Relaxed structures from a DFT study of these cases:
- a Ga dangling bond (backed by three N) with Si in place of the Ga near the interface of Al2O3 on Al0.25Ga0.75N(0001)
- a Ga dangling bond (backed by three N) near the interface of Al2O3 on Al0.25Ga0.75N(0001)

They can include metastable forms and reference structures, such as a clean host or a free molecule. Learned potentials proposed many of the starting structures, and made any amorphous part.

A periodic cell (Al71Ga55H3N75O79Si, charge +4), relaxed in r2SCAN:
284
Lattice="11.4785 0 0 -0.4415 11.47 0 -0.3357 -0.4538 23.5157" pbc="T T T"
N 3.496 0.897 0.028
N 2.532 3.999 0.124
N 10.935 4.789 0.107
N 7.835 5.497 0.131
N 0.793 10.097 0.066
N 0.355 1.683 0.21
N 8.714 2.401 0.202
N 4.704 6.292 0.222
N 6.917 8.588 0.207
N 1.727 7.082 0.272
N 10.031 7.848 0.334
N 3.945 9.338 0.252
N 6.534 0.155 0.358
N 9.105 10.927 0.352
N 5.606 3.171 0.47
Ga 2.179 2.177 0.729
Al 5.154 1.38 0.811
Ga 10.486 3.006 0.758
Ga 7.413 3.736 0.767
Ga 4.274 4.508 0.805
Ga 1.205 5.259 0.788
Ga 9.581 6.012 0.811
Ga 6.53 6.771 0.794
Al 3.471 7.589 0.839
Ga 0.349 8.356 0.843
Ga 2.553 10.62 0.751
Ga 10.952 11.337 0.811
Al 8.279 0.711 0.917
Ga 8.664 9.094 0.909
Al 5.658 9.825 0.872
N 5.163 1.37 2.749
N 2.148 2.167 2.71
N 10.514 2.968 2.725
N 3.393 7.56 2.732
N 2.545 10.667 2.722
N 8.238 0.681 2.811
N 7.406 3.731 2.779
N 4.305 4.493 2.777
N 1.234 5.301 2.751
N 9.614 6.017 2.776
N 6.519 6.799 2.761
N 0.392 8.305 2.79
N 8.725 9.091 2.837
N 5.656 9.888 2.769
N 10.945 11.37 2.765
Ga 5.625 3.183 3.343
Ga 2.516 3.969 3.349
Ga 3.856 9.363 3.344
Al 6.501 0.163 3.371
Al 3.416 0.919 3.357
Ga 0.366 1.692 3.358
Ga 8.758 2.466 3.38
Ga 10.952 4.75 3.382
Ga 7.844 5.529 3.377
Ga 4.743 6.303 3.362
Al 1.677 7.043 3.367
Ga 10.079 7.809 3.38
Ga 6.952 8.583 3.41
Ga 0.808 10.107 3.392
Ga 9.175 10.881 3.395
N 6.524 0.17 5.299
N 3.399 0.89 5.27
N 0.317 1.719 5.322
N 5.644 3.214 5.302
N 2.544 3.974 5.303
N 10.931 4.703 5.346
N 7.819 5.542 5.332
N 4.794 6.311 5.319
N 1.663 7.032 5.27
N 10.039 7.833 5.337
N 3.836 9.382 5.301
N 0.827 10.12 5.345
N 8.786 2.466 5.379
N 6.991 8.555 5.366
N 9.174 10.836 5.394
Ga 8.292 0.669 5.831
Ga 5.154 1.435 5.902
Ga 7.404 3.744 5.927
Ga 4.312 4.51 5.897
Ga 9.622 6.026 5.927
Al 6.528 6.804 5.912
Ga 3.418 7.579 5.915
Ga 0.352 8.322 5.937
Al 8.736 9.061 5.929
Ga 5.621 9.832 5.909
Al 2.55 10.622 5.931
Ga -0.061 -0.082 5.958
Ga 2.101 2.19 5.954
Al 10.533 2.962 5.958
Ga 1.225 5.261 5.953
N 4.275 4.494 7.835
N 6.537 6.803 7.802
N 8.759 9.067 7.83
N 2.577 10.603 7.832
N -0.033 -0.054 7.925
N 5.149 1.453 7.856
N 2.063 2.226 7.931
N 10.521 2.908 7.87
N 7.441 3.709 7.881
N 1.26 5.224 7.927
N 9.627 6.005 7.87
N 3.435 7.614 7.865
N 0.354 8.312 7.886
N 5.581 9.843 7.86
N 8.291 0.689 8.266
Ga 6.39 0.145 8.439
Al 8.785 2.536 8.423
Ga 5.625 3.244 8.444
Ga 4.758 6.297 8.421
Ga 3.382 0.918 8.524
Al 2.577 3.969 8.488
Ga 10.93 4.732 8.519
Ga 7.848 5.539 8.479
Ga 1.685 7.049 8.514
Ga 10.08 7.773 8.523
Ga 6.966 8.598 8.454
Al 3.847 9.359 8.479
Ga 0.832 10.079 8.548
Ga 9.293 10.785 8.455
Al 0.35 1.688 8.559
Si 8.295 0.688 10.214
N 4.776 6.282 10.332
N 8.77 2.365 10.371
N 5.616 3.268 10.369
N 2.663 3.979 10.391
N 7.83 5.52 10.421
N 6.945 8.695 10.377
N 3.881 9.434 10.367
N 6.611 0.239 10.482
N 3.411 0.885 10.488
N 0.319 1.676 10.501
N 10.866 4.683 10.482
N 1.697 7.038 10.48
N 10.055 7.791 10.46
N 0.828 10.063 10.505
N 9.12 10.975 10.482
Ga 7.392 3.721 10.93
Ga 1.245 5.204 10.899
Al 4.388 4.568 10.993
Ga 6.506 6.85 10.98
Ga 3.505 7.606 10.985
Ga 8.722 9.114 11.041
Al 5.627 9.902 11.017
Ga 5.15 1.534 11.055
Ga 2.112 2.232 11.087
Al 10.487 2.914 11.077
Al 2.555 10.595 11.116
Ga -0.052 -0.151 11.23
Ga 9.553 6.022 11.195
Ga 0.345 8.266 11.166
O 7.357 3.334 12.723
O 4.783 4.776 12.736
O 1.187 5.003 12.717
O 6.61 7.358 12.725
O 5.337 9.931 12.734
O 4.75 2.027 12.839
O 3.889 7.484 12.776
O 9.066 8.962 12.833
O 10.416 2.981 12.872
O 2.57 10.757 12.894
O 1.879 2.433 12.987
O 9.017 6.107 13.004
O 0.243 7.877 13.043
O -0.269 10.734 12.997
Al 5.707 3.39 13.623
Al 8.161 7.639 13.582
Al 0.522 3.592 13.682
Al 5.33 8.307 13.711
Al 8.765 2.861 13.754
Al 4.012 6.035 13.802
Al 0.866 6.385 13.789
Al 4.138 10.741 13.839
Al 3.325 2.163 13.984
Al 10.579 9.167 13.985
Al 1.141 11.142 14.191
O 8.676 1.197 14.404
O -0.334 5.342 14.586
O 2.43 6.173 14.656
O 5.562 0.4 14.787
O 4.171 3.546 14.805
Al 9.37 5.707 14.791
O 6.973 8.573 14.757
O 5.122 6.779 14.916
O 4.239 9.309 14.864
O 3.124 0.653 14.952
O 6.754 2.904 15.045
O 9.64 7.606 14.977
O 0.441 0.792 15.059
O 9.071 3.943 15.059
O 0.743 9.634 15.119
O 9.484 10.185 15.125
Al 10.154 0.443 15.184
Al 7.071 1.069 15.384
O 0.876 3.353 15.407
O 7.563 5.872 15.465
Al 8.009 9.554 15.852
Al 6.526 7.236 16.009
Al 7.53 4.157 16.14
Al 4.545 0.746 16.32
Al -0.1 4.744 16.335
Al 2.365 6.366 16.425
O 7.294 11.045 16.391
Al 0.504 1.934 16.52
Al 4.342 3.876 16.544
Al 4.033 9.039 16.556
O 10.226 1.349 16.684
O 2.519 8.113 16.75
O 9.76 5.698 16.81
Al 0.99 9.122 16.783
O 0.746 6.154 16.874
Al 9.665 7.482 16.905
O 6.158 1.362 16.997
O 3.792 2.263 17.032
O 8 8.166 16.974
O 5.934 4.492 17.103
O 5.322 7.963 17.22
O 3.262 5.106 17.288
O 10.807 8.791 17.317
O 3.949 10.678 17.293
O -0.214 3.414 17.555
O 8.465 3.732 17.666
Al 7.153 0.311 17.912
Al 9.583 2.399 17.942
O 1.493 1.309 17.963
O 1.566 9.822 18.378
Al 9.08 5.269 18.548
Al 3.077 2.17 18.618
O 8.459 1.134 18.666
Al 5.898 4.631 18.884
O 9.718 7.108 18.87
Al 5.066 7.613 18.94
Al 10.256 9.22 18.986
Al 1.493 -0.093 19.126
O 5.886 10.743 19.087
O 2.093 3.572 19.204
Al 2.924 5.219 19.219
O 8.659 10.039 19.232
Al 4.066 10.594 19.203
O -0.657 10.937 19.203
O 4.826 3.249 19.339
Al 0.253 3.369 19.342
O 4.657 5.939 19.281
O 3.739 8.748 19.278
O 1.677 6.56 19.363
O 3.378 0.578 19.473
O 10.546 2.058 19.468
O 10.616 4.834 19.53
Al 1.939 8.369 19.529
Al 9.813 0.403 19.582
O 7.491 5.141 19.556
Al -0.188 6.582 19.707
Al 7.078 9.637 19.744
O 6.487 8.032 19.821
O 0.105 8.44 19.966
O 1.586 -0.318 21.036
Al 5.183 2.897 21.037
O 3.049 5.031 21.149
O 0.546 3.519 21.227
O 3.981 10.55 21.186
O 9.233 0.545 21.312
O 6.595 1.983 21.396
O 2.038 8.598 21.351
Al 3.206 0.401 21.547
O 3.519 2.257 21.482
O 8.878 3.753 21.48
O 5.757 4.619 21.481
Al 7.551 5.034 21.462
O 10.799 6.288 21.47
O 7.202 9.684 21.524
O 7.985 6.813 21.63
O 4.812 7.545 21.616
O 9.993 9.2 21.635
Al 0.463 9.527 21.624
Al 2.247 3.561 21.747
Al 10.568 4.46 21.686
Al 8.281 2.036 21.815
Al 6.605 7.992 21.753
Al 4.453 5.804 21.858
Al 3.665 8.932 21.889
Al 9.607 7.458 22.015
Al 8.721 10.399 22.04
H 0.015 1.209 22.703
H 6.215 -0.299 22.846
H 1.353 6.658 22.766

A periodic cell (Al71Ga55H3N75O79Si, charge +1, net moment 1 μB), relaxed in r2SCAN:
284
Lattice="11.4785 0 0 -0.4415 11.47 0 -0.3357 -0.4538 23.5157" pbc="T T T"
N 3.482 0.887 0.008
N 5.569 3.183 0.026
N 8.719 2.402 0.146
N 2.524 4 0.121
N 10.947 4.8 0.107
N 7.841 5.5 0.062
N 0.798 10.09 0.058
N 0.354 1.683 0.184
N 4.706 6.292 0.203
N 6.916 8.591 0.178
N 3.94 9.329 0.248
N 6.528 0.165 0.309
N 1.73 7.082 0.279
N 10.038 7.844 0.326
N 9.11 10.921 0.327
Al 5.164 1.463 0.709
Ga 2.175 2.18 0.719
Ga 10.478 3.01 0.73
Ga 7.341 3.725 0.672
Ga 4.315 4.467 0.763
Ga 1.215 5.256 0.802
Ga 9.568 6 0.806
Ga 6.534 6.764 0.776
Al 3.481 7.575 0.842
Al 5.658 9.833 0.844
Ga 2.56 10.625 0.753
Ga 10.955 11.342 0.794
Al 8.278 0.721 0.867
Ga 0.35 8.355 0.85
Ga 8.661 9.089 0.89
N 8.23 0.687 2.749
N 5.155 1.403 2.652
N 2.145 2.171 2.7
N 10.521 2.975 2.685
N 7.381 3.736 2.67
N 4.306 4.493 2.728
N 6.515 6.799 2.737
N 3.389 7.56 2.734
N 5.65 9.883 2.729
N 2.545 10.671 2.721
N 10.948 11.376 2.74
N 1.233 5.307 2.76
N 9.605 6.013 2.766
N 0.387 8.309 2.797
N 8.715 9.086 2.809
Al 6.479 0.182 3.291
Al 3.435 0.935 3.328
Ga 0.358 1.701 3.343
Ga 8.733 2.495 3.303
Ga 5.63 3.196 3.307
Ga 2.54 3.978 3.338
Ga 4.744 6.286 3.348
Ga 3.86 9.365 3.339
Ga 10.945 4.747 3.375
Ga 7.824 5.504 3.353
Al 1.675 7.047 3.373
Ga 10.062 7.807 3.377
Ga 6.944 8.58 3.393
Ga 0.801 10.118 3.392
Ga 9.162 10.889 3.359
N 6.462 0.164 5.178
N 3.395 0.9 5.256
N 0.307 1.724 5.317
N 8.792 2.524 5.254
N 5.642 3.216 5.279
N 2.54 3.978 5.301
N 10.929 4.708 5.347
N 7.805 5.548 5.318
N 4.791 6.316 5.315
N 1.66 7.038 5.278
N 10.029 7.838 5.338
N 3.829 9.383 5.301
N 0.821 10.131 5.349
N 9.18 10.829 5.316
N 6.984 8.564 5.358
Ga 8.257 0.704 5.821
Ga 11.378 -0.079 5.942
Ga 5.17 1.43 5.876
Ga 2.093 2.194 5.939
Al 10.498 2.96 5.932
Ga 7.416 3.731 5.899
Ga 4.317 4.508 5.883
Ga 1.221 5.258 5.946
Ga 9.604 6.026 5.913
Al 6.526 6.808 5.905
Ga 3.423 7.581 5.912
Ga 0.342 8.329 5.932
Al 8.73 9.091 5.912
Ga 5.625 9.867 5.883
Al 2.547 10.634 5.921
N 4.276 4.492 7.835
N 6.537 6.81 7.803
N 8.757 9.092 7.833
N 2.571 10.61 7.834
N -0.056 -0.053 7.934
N 5.159 1.446 7.856
N 2.056 2.227 7.933
N 10.493 2.9 7.871
N 7.448 3.693 7.881
N 1.253 5.226 7.934
N 9.621 6.011 7.869
N 3.434 7.624 7.875
N 0.349 8.319 7.892
N 5.582 9.867 7.859
Ga 5.63 3.24 8.441
Ga 4.759 6.299 8.415
Ga 6.963 8.613 8.445
Ga 6.434 0.163 8.453
Ga 3.389 0.925 8.52
Al 8.764 2.491 8.461
Al 2.576 3.971 8.481
Ga 10.915 4.727 8.509
Ga 7.845 5.53 8.468
Ga 1.681 7.054 8.509
Ga 10.068 7.782 8.515
Al 3.851 9.373 8.477
Ga 0.821 10.09 8.544
Ga 9.261 10.814 8.498
N 8.289 0.669 8.582
Al 0.337 1.692 8.554
N 4.775 6.285 10.337
Si 8.289 0.695 10.354
N 5.612 3.272 10.382
N 2.659 3.986 10.393
N 7.825 5.528 10.423
N 6.946 8.71 10.382
N 3.88 9.441 10.379
N 3.406 0.894 10.498
N 0.314 1.686 10.511
N 8.769 2.4 10.47
N 10.866 4.689 10.488
N 1.696 7.044 10.487
N 10.052 7.791 10.467
N 0.835 10.068 10.516
N 6.582 0.249 10.599
N 9.142 10.971 10.595
Ga 1.24 5.208 10.894
Ga 7.387 3.735 10.958
Al 4.385 4.57 10.995
Ga 6.507 6.863 10.968
Ga 3.505 7.608 10.984
Al 5.625 9.912 11.035
Ga 5.145 1.537 11.086
Ga 2.108 2.239 11.084
Al 10.486 2.928 11.1
Ga 8.727 9.117 11.059
Al 2.557 10.607 11.127
Ga -0.051 -0.15 11.248
Ga 9.547 6.02 11.195
Ga 0.342 8.268 11.163
O 1.176 5.003 12.72
O 6.615 7.337 12.729
O 7.33 3.364 12.765
O 4.748 4.766 12.754
O 3.885 7.478 12.783
O 5.349 9.894 12.759
O 4.731 2.041 12.872
O 10.418 2.983 12.901
O 9.071 8.941 12.855
O 2.592 10.774 12.919
O 1.878 2.44 12.994
O 9.012 6.083 13.023
O -0.245 10.719 13.013
O 0.238 7.872 13.056
Al 8.166 7.618 13.587
Al 5.688 3.397 13.659
Al 0.522 3.591 13.694
Al 5.336 8.276 13.72
Al 8.754 2.865 13.762
Al 3.993 6.031 13.81
Al 0.845 6.375 13.798
Al 4.162 10.71 13.851
Al 3.31 2.176 14.014
Al 10.585 9.169 13.985
Al 1.146 11.152 14.212
O 8.654 1.192 14.401
O -0.349 5.321 14.593
O 2.414 6.169 14.661
O 5.53 0.396 14.807
Al 9.349 5.682 14.826
O 6.975 8.546 14.767
O 4.163 3.545 14.86
O 5.117 6.759 14.92
O 4.247 9.285 14.882
O 3.087 0.693 15.008
O 0.429 0.801 15.043
O 9.621 7.585 14.994
O 6.724 2.894 15.084
O 9.045 3.924 15.085
O 0.752 9.639 15.129
O 9.484 10.184 15.125
Al 10.147 0.448 15.178
Al 7.048 1.059 15.397
O 0.898 3.353 15.413
O 7.533 5.836 15.519
Al 8.014 9.537 15.854
Al 6.519 7.22 16.028
Al 7.5 4.128 16.204
Al -0.098 4.735 16.343
Al 4.51 0.758 16.364
Al 2.36 6.357 16.433
O 7.282 11.025 16.381
Al 0.53 1.923 16.536
Al 4.345 3.868 16.607
Al 4.033 9.026 16.577
O 10.229 1.354 16.667
O 2.518 8.102 16.742
O 9.755 5.681 16.812
Al 0.991 9.111 16.786
O 0.735 6.16 16.862
Al 9.661 7.463 16.924
O 6.155 1.338 17.014
O 7.995 8.158 16.983
O 3.815 2.269 17.145
O 5.931 4.425 17.233
O 5.316 7.938 17.228
O 3.262 5.118 17.3
O 10.806 8.78 17.303
O 3.952 10.664 17.298
O -0.209 3.405 17.548
O 8.48 3.709 17.687
Al 7.161 0.291 17.918
Al 9.6 2.385 17.94
O 1.473 1.3 17.958
O 1.568 9.807 18.366
O 8.49 1.098 18.635
Al 9.08 5.246 18.57
Al 3.296 2.246 18.837
O 9.726 7.105 18.859
Al 5.064 7.579 18.953
Al 10.271 9.211 18.978
Al 1.51 -0.079 19.088
Al 5.892 4.552 19.064
O 5.897 10.71 19.076
O 2.106 3.583 19.207
O 8.671 10.016 19.203
Al 4.078 10.574 19.216
O -0.644 10.922 19.173
Al 0.277 3.351 19.332
Al 2.918 5.221 19.251
O 4.643 5.916 19.309
O 3.74 8.732 19.257
O 1.682 6.562 19.354
O 3.386 0.531 19.461
O 10.553 2.051 19.462
O 4.797 3.191 19.531
O 10.648 4.837 19.498
Al 1.941 8.367 19.525
Al 9.837 0.387 19.565
O 7.526 5.135 19.579
Al -0.181 6.572 19.697
Al 7.097 9.609 19.724
O 6.495 8.012 19.806
O 0.113 8.427 19.951
O 1.57 -0.343 21.012
O 6.705 1.986 21.216
O 0.538 3.511 21.216
O 3.032 5.036 21.175
O 3.974 10.532 21.184
O 9.284 0.526 21.288
O 2.041 8.587 21.343
O 3.396 2.203 21.417
Al 5.222 2.85 21.425
O 5.787 4.678 21.418
Al 3.168 0.376 21.543
O 8.926 3.765 21.466
Al 7.585 5.05 21.513
O 10.815 6.287 21.457
O 7.22 9.681 21.495
O 8.016 6.845 21.603
O 4.813 7.557 21.591
O 10.011 9.196 21.615
Al 0.465 9.518 21.623
Al 10.587 4.462 21.703
Al 6.618 7.991 21.749
Al 8.324 2.037 21.764
Al 2.228 3.551 21.754
Al 4.459 5.811 21.849
Al 3.662 8.922 21.899
Al 9.625 7.458 22.014
Al 8.736 10.393 22.023
H 0.021 1.205 22.677
H 6.222 -0.307 22.798
H 1.357 6.651 22.774

A periodic cell (Al71Ga55H3N75O79Si, charge +2), relaxed in HSE06:
284
Lattice="11.4785 0 0 -0.4415 11.47 0 -0.3357 -0.4538 23.5157" pbc="T T T"
N 3.484 0.887 0.023
N 5.57 3.18 0.065
N 2.525 3.999 0.123
N 10.945 4.794 0.12
N 7.836 5.495 0.084
N 0.797 10.092 0.074
N 0.351 1.683 0.214
N 8.717 2.398 0.179
N 4.704 6.29 0.213
N 6.914 8.593 0.2
N 6.531 0.165 0.349
N 1.728 7.082 0.288
N 10.034 7.843 0.339
N 3.94 9.331 0.259
N 9.107 10.924 0.352
Al 5.163 1.461 0.728
Ga 2.179 2.182 0.72
Ga 10.474 3.01 0.749
Ga 7.338 3.722 0.686
Ga 4.312 4.466 0.767
Ga 1.216 5.255 0.799
Ga 9.566 5.998 0.805
Ga 6.53 6.763 0.779
Al 3.48 7.574 0.845
Ga 2.561 10.625 0.755
Ga 10.956 11.339 0.806
Al 8.277 0.72 0.899
Ga 0.35 8.352 0.851
Ga 8.659 9.088 0.898
Al 5.655 9.832 0.863
N 5.158 1.395 2.688
N 2.144 2.171 2.707
N 10.511 2.972 2.719
N 7.388 3.73 2.705
N 4.305 4.492 2.737
N 6.513 6.798 2.745
N 3.39 7.559 2.739
N 2.544 10.668 2.727
N 8.235 0.683 2.807
N 1.232 5.302 2.763
N 9.605 6.01 2.771
N 0.387 8.306 2.8
N 8.718 9.084 2.828
N 5.649 9.887 2.76
N 10.947 11.371 2.763
Al 6.471 0.177 3.317
Al 3.427 0.93 3.332
Ga 0.363 1.7 3.349
Ga 8.735 2.502 3.326
Ga 5.625 3.198 3.313
Ga 2.54 3.977 3.34
Ga 4.742 6.284 3.348
Ga 3.852 9.361 3.339
Ga 10.948 4.753 3.377
Ga 7.825 5.509 3.353
Al 1.675 7.042 3.371
Ga 10.068 7.798 3.375
Ga 6.943 8.572 3.397
Ga 0.808 10.109 3.392
Ga 9.177 10.87 3.361
N 6.502 0.172 5.261
N 3.395 0.895 5.26
N 0.308 1.72 5.321
N 8.778 2.479 5.35
N 5.637 3.215 5.286
N 2.536 3.975 5.303
N 10.922 4.704 5.348
N 7.808 5.543 5.319
N 4.788 6.314 5.316
N 1.658 7.034 5.278
N 10.032 7.834 5.337
N 3.83 9.383 5.301
N 0.82 10.124 5.349
N 6.983 8.558 5.36
N 9.171 10.834 5.375
Ga 8.283 0.678 5.665
Ga 5.148 1.445 5.887
Ga 2.094 2.196 5.943
Al 10.52 2.964 5.947
Ga 7.393 3.75 5.912
Ga 4.308 4.512 5.886
Ga 1.22 5.255 5.947
Ga 9.603 6.024 5.919
Al 6.522 6.8 5.906
Ga 3.42 7.576 5.912
Ga 0.344 8.322 5.934
Al 8.727 9.06 5.92
Ga 5.616 9.837 5.895
Al 2.546 10.628 5.922
Ga -0.069 -0.076 5.953
N 4.269 4.494 7.833
N 6.531 6.807 7.801
N 8.752 9.076 7.827
N 2.57 10.608 7.831
N -0.043 -0.052 7.926
N 5.144 1.454 7.85
N 2.054 2.227 7.931
N 10.507 2.908 7.868
N 7.433 3.707 7.876
N 1.251 5.227 7.932
N 9.618 6.007 7.869
N 3.429 7.618 7.871
N 0.346 8.316 7.89
N 5.575 9.854 7.853
N 8.282 0.69 8.342
Ga 6.388 0.151 8.442
Al 8.773 2.534 8.428
Ga 5.617 3.246 8.441
Ga 4.753 6.297 8.417
Ga 6.956 8.603 8.444
Ga 3.377 0.923 8.519
Al 2.571 3.973 8.484
Ga 10.92 4.734 8.514
Ga 7.841 5.538 8.473
Ga 1.68 7.052 8.511
Ga 10.07 7.774 8.516
Al 3.843 9.364 8.472
Ga 0.826 10.082 8.544
Ga 9.278 10.796 8.454
Al 0.34 1.693 8.556
Si 8.288 0.693 10.211
N 4.772 6.281 10.337
N 8.76 2.375 10.386
N 5.607 3.27 10.372
N 2.654 3.982 10.393
N 7.819 5.521 10.422
N 6.939 8.704 10.371
N 3.875 9.439 10.367
N 6.598 0.245 10.495
N 3.404 0.891 10.488
N 0.31 1.681 10.506
N 10.856 4.686 10.482
N 1.692 7.04 10.483
N 10.047 7.791 10.46
N 0.826 10.064 10.508
N 9.119 10.978 10.494
Ga 7.382 3.722 10.94
Ga 1.233 5.205 10.898
Al 4.38 4.568 10.999
Ga 6.502 6.859 10.975
Ga 3.501 7.607 10.979
Ga 8.717 9.119 11.038
Al 5.62 9.909 11.018
Ga 5.143 1.536 11.061
Ga 2.105 2.238 11.09
Al 10.474 2.92 11.082
Al 2.552 10.603 11.119
Ga -0.059 -0.15 11.227
Ga 9.539 6.022 11.197
Ga 0.337 8.263 11.165
O 7.335 3.333 12.736
O 1.161 4.999 12.716
O 6.619 7.372 12.72
O 5.334 9.939 12.738
O 4.74 2.025 12.848
O 4.753 4.762 12.757
O 3.901 7.495 12.769
O 9.073 8.962 12.831
O 10.398 2.979 12.879
O 2.576 10.771 12.903
O 1.882 2.439 12.992
O 9.003 6.103 13.015
O 0.238 7.868 13.049
O -0.259 10.731 12.995
Al 8.171 7.643 13.582
Al 5.693 3.377 13.651
Al 0.503 3.591 13.688
Al 5.34 8.312 13.712
Al 8.738 2.864 13.775
Al 4.014 6.056 13.797
Al 0.849 6.372 13.8
Al 4.14 10.745 13.855
Al 3.322 2.156 14
Al 10.585 9.173 13.981
Al 1.139 11.141 14.201
O 8.672 1.195 14.414
O -0.356 5.327 14.58
O 2.432 6.168 14.64
O 5.549 0.409 14.805
Al 9.346 5.698 14.82
O 6.982 8.567 14.758
O 4.186 3.503 14.856
O 5.127 6.79 14.908
O 4.254 9.311 14.873
O 3.118 0.657 14.975
O 9.614 7.6 14.983
O 0.447 0.792 15.058
O 6.758 2.897 15.062
O 9.047 3.943 15.074
O 0.739 9.628 15.116
O 9.492 10.192 15.116
Al 10.162 0.452 15.189
Al 7.069 1.058 15.399
O 0.869 3.35 15.405
O 7.533 5.848 15.526
Al 8.027 9.544 15.847
Al 6.526 7.24 16.018
Al 7.51 4.138 16.2
Al -0.103 4.741 16.335
Al 4.539 0.754 16.363
Al 2.373 6.354 16.415
O 7.301 11.029 16.383
Al 0.533 1.931 16.547
Al 4.351 3.853 16.603
Al 4.04 9.031 16.566
O 10.247 1.361 16.675
O 2.526 8.104 16.723
O 9.76 5.687 16.806
O 0.745 6.168 16.822
Al 0.99 9.094 16.774
Al 9.656 7.464 16.927
O 6.176 1.34 17.009
O 7.998 8.169 16.976
O 3.822 2.253 17.138
O 5.935 4.409 17.226
O 5.319 7.944 17.226
O 3.266 5.109 17.288
O 10.804 8.778 17.305
O 3.965 10.664 17.3
O -0.198 3.417 17.555
O 8.491 3.715 17.683
Al 7.174 0.29 17.918
Al 9.608 2.389 17.945
O 1.49 1.318 17.978
O 1.559 9.798 18.359
O 8.501 1.097 18.638
Al 9.083 5.245 18.573
Al 3.271 2.235 18.82
O 9.724 7.092 18.856
Al 5.065 7.586 18.951
Al 10.283 9.228 18.975
Al 1.518 -0.084 19.091
Al 5.888 4.548 19.052
O 5.905 10.716 19.081
O 2.108 3.586 19.222
Al 2.919 5.223 19.25
O 8.682 10.017 19.237
Al 4.084 10.572 19.218
O -0.639 10.935 19.177
Al 0.278 3.357 19.339
O 4.645 5.92 19.302
O 1.671 6.564 19.349
O 3.736 8.734 19.264
O 3.386 0.525 19.468
O 10.554 2.059 19.467
O 4.791 3.191 19.53
O 10.642 4.835 19.515
Al 1.936 8.368 19.529
Al 9.841 0.396 19.58
O 7.522 5.122 19.585
Al -0.191 6.574 19.706
Al 7.101 9.617 19.742
O 6.483 8.027 19.822
O 0.103 8.431 19.963
O 1.575 -0.348 21.02
O 6.702 1.993 21.248
O 0.539 3.516 21.224
O 3.034 5.041 21.177
O 3.976 10.531 21.192
O 9.284 0.532 21.307
O 2.037 8.585 21.349
O 3.404 2.201 21.433
Al 5.216 2.854 21.412
O 5.781 4.675 21.435
Al 3.173 0.373 21.544
O 8.92 3.762 21.491
Al 7.577 5.044 21.515
O 10.802 6.287 21.467
O 7.222 9.681 21.516
O 8.004 6.842 21.62
O 4.812 7.556 21.609
O 10.014 9.199 21.647
Al 0.465 9.519 21.63
Al 2.233 3.553 21.747
Al 10.582 4.461 21.705
Al 8.319 2.037 21.788
Al 6.612 7.993 21.759
Al 4.458 5.81 21.856
Al 3.66 8.921 21.9
Al 9.616 7.459 22.023
Al 8.736 10.396 22.038
H 0.008 1.208 22.71
H 6.234 -0.306 22.839
H 1.362 6.653 22.784
